Relaxed structures: P63/mmc Cr2AlC(0001) on P42/mnm MoO2(101)

4 cells of Cr2AlC(0001) on 1 of MoO2(101), with [1-100] along [010]; the film is strained by +0.4% and −0.7% in the plane and −0.1% along its normal. The learned potential PET-MAD placed the film on the substrate, for up to three pairs of terminations. DFT then relaxed up to 6 Å on each side of the interface, with the rest of the substrate held and the rest of the film rigid, and the same atoms of each slab alone.

The interface (8 Al, 8 C, 16 Cr, 10 Mo and 20 O atoms), relaxed in r2SCAN+rVV10:
62
Lattice="4.912 0 0 0 5.6079 0 0 0 38.4" pbc="T T F"
O 1.121 1.42 7.593
O 1.338 4.228 7.594
Mo 2.301 2.648 8.331
Mo 0.161 5.453 8.331
O 3.556 1.129 8.791
O 3.813 3.932 8.79
O 1.081 0.258 9.944
O 1.376 3.062 9.942
Mo 2.52 1.494 10.504
Mo 4.85 4.297 10.501
O 3.924 2.633 11.262
O 3.447 5.438 11.263
O 1.475 1.468 12.291
O 0.985 4.268 12.292
Mo 0 2.611 13.037
Mo 2.456 5.415 13.037
O 3.839 1.046 13.595
O 3.531 3.85 13.594
O 1.381 0.199 14.663
O 1.079 3.003 14.661
Mo 4.845 1.464 15.259
Mo 2.525 4.268 15.258
O 3.483 2.604 15.895
O 3.89 5.407 15.895
O 0.996 1.372 17.09
O 1.46 4.173 17.086
Mo 2.307 2.589 18.027
Mo 0.152 5.39 18.018
O 3.573 1.086 18.297
O 3.773 3.906 18.302
Cr 1.145 5.362 20.143
Cr 3.67 1.149 20.156
Cr 1.308 2.548 20.175
Cr 3.707 3.922 20.16
C 0.401 1.143 21.223
C 0.418 3.946 21.231
C 2.873 5.34 21.157
C 2.879 2.538 21.273
Cr 2.058 1.115 22.293
Cr 4.517 2.539 22.306
Cr 2.057 3.967 22.285
Cr 4.496 5.346 22.287
Al 3.68 1.131 24.381
Al 1.234 2.541 24.373
Al 3.679 3.949 24.383
Al 1.218 5.343 24.381
Cr 2.051 1.138 26.459
Cr 4.507 2.54 26.459
Cr 2.051 3.942 26.459
Cr 4.507 5.344 26.459
C 0.416 1.139 27.541
C 2.872 2.541 27.541
C 0.416 3.943 27.541
C 2.872 5.345 27.541
Cr 3.693 1.138 28.601
Cr 1.237 2.54 28.601
Cr 3.693 3.942 28.601
Cr 1.237 5.344 28.601
Al 2.063 1.142 30.779
Al 4.519 2.543 30.779
Al 2.063 3.946 30.779
Al 4.519 5.348 30.779

The strained slab of P63/mmc Cr2AlC(0001) alone (8 Al, 8 C and 16 Cr atoms), relaxed in r2SCAN+rVV10:
32
Lattice="4.912 0 0 0 5.6079 0 0 0 24" pbc="T T F"
Cr 3.704 1.103 6.739
Cr 1.248 2.505 6.739
Cr 3.704 3.907 6.739
Cr 1.248 5.309 6.739
C 0.428 1.103 7.745
C 2.884 2.505 7.745
C 0.428 3.907 7.745
C 2.884 5.309 7.745
Cr 2.069 1.103 8.834
Cr 4.525 2.505 8.834
Cr 2.069 3.907 8.834
Cr 4.524 5.309 8.834
Al 3.695 1.103 10.918
Al 1.239 2.505 10.918
Al 3.695 3.907 10.918
Al 1.239 5.309 10.918
Cr 2.068 1.103 12.995
Cr 4.524 2.505 12.995
Cr 2.068 3.907 12.995
Cr 4.524 5.309 12.995
C 0.433 1.104 14.078
C 2.889 2.506 14.078
C 0.433 3.908 14.078
C 2.889 5.31 14.078
Cr 3.71 1.103 15.137
Cr 1.254 2.505 15.137
Cr 3.71 3.907 15.137
Cr 1.254 5.309 15.137
Al 2.08 1.107 17.315
Al 4.536 2.509 17.315
Al 2.08 3.91 17.315
Al 4.536 5.312 17.315

The interface (8 Al, 8 C, 16 Cr, 10 Mo and 20 O atoms), relaxed in r2SCAN+rVV10:
62
Lattice="4.912 0 0 0 5.6079 0 0 0 36" pbc="T T F"
O 1.121 1.42 6.517
O 1.338 4.228 6.518
Mo 2.301 2.648 7.255
Mo 0.161 5.453 7.255
O 3.556 1.129 7.716
O 3.813 3.932 7.714
O 1.081 0.258 8.869
O 1.376 3.062 8.866
Mo 2.52 1.494 9.429
Mo 4.85 4.297 9.425
O 3.924 2.633 10.186
O 3.447 5.438 10.187
O 1.475 1.468 11.215
O 0.985 4.268 11.217
Mo 0 2.611 11.961
Mo 2.456 5.415 11.961
O 3.815 1.049 12.525
O 3.55 3.855 12.533
O 1.38 0.206 13.602
O 1.088 3.014 13.592
Mo 4.847 1.48 14.149
Mo 2.524 4.27 14.174
O 3.45 2.617 14.999
O 3.937 5.426 15.005
O 0.93 1.483 15.892
O 1.563 4.231 15.937
Mo 0.317 5.41 16.745
Mo 2.271 2.478 16.818
O 3.741 1.144 17.642
O 3.71 3.911 17.658
Al 3.982 2.504 18.956
Al 1.421 3.937 19.036
Al 3.908 5.298 18.989
Al 1.429 1.042 19.065
Cr 4.782 1.094 21.081
Cr 2.332 2.488 21.078
Cr 4.783 3.884 21.076
Cr 2.322 5.291 21.053
C 3.146 1.084 22.134
C 0.69 2.488 22.139
C 3.147 3.892 22.133
C 0.684 5.292 22.129
Cr 1.508 1.083 23.204
Cr 3.958 2.487 23.209
Cr 1.508 3.893 23.202
Cr 3.959 5.291 23.201
Al 4.792 1.085 25.282
Al 2.336 2.487 25.282
Al 4.792 3.889 25.282
Al 2.336 5.291 25.282
Cr 1.514 1.089 27.383
Cr 3.97 2.491 27.383
Cr 1.514 3.893 27.383
Cr 3.97 5.295 27.383
C 3.147 1.088 28.479
C 0.691 2.49 28.479
C 3.147 3.892 28.479
C 0.691 5.294 28.479
Cr 4.781 1.087 29.494
Cr 2.325 2.489 29.494
Cr 4.781 3.89 29.494
Cr 2.325 5.293 29.494

The strained slab of P63/mmc Cr2AlC(0001) alone (8 Al, 8 C and 16 Cr atoms), relaxed in r2SCAN+rVV10:
32
Lattice="4.912 0 0 0 5.6079 0 0 0 24" pbc="T T F"
Al 1.537 1.066 6.814
Al 3.993 2.468 6.814
Al 1.537 3.87 6.814
Al 3.993 5.272 6.814
Cr 4.812 1.065 8.889
Cr 2.356 2.467 8.889
Cr 4.812 3.869 8.889
Cr 2.356 5.271 8.889
C 3.175 1.065 9.96
C 0.719 2.467 9.96
C 3.175 3.869 9.96
C 0.719 5.271 9.96
Cr 1.537 1.065 11.03
Cr 3.993 2.467 11.03
Cr 1.537 3.869 11.03
Cr 3.993 5.271 11.03
Al 4.821 1.065 13.106
Al 2.365 2.466 13.106
Al 4.821 3.868 13.106
Al 2.365 5.27 13.106
Cr 1.544 1.069 15.208
Cr 4 2.471 15.208
Cr 1.544 3.873 15.208
Cr 4 5.275 15.208
C 3.176 1.068 16.304
C 0.72 2.47 16.304
C 3.176 3.872 16.304
C 0.72 5.274 16.304
Cr 4.811 1.066 17.318
Cr 2.355 2.468 17.318
Cr 4.811 3.87 17.318
Cr 2.355 5.272 17.318
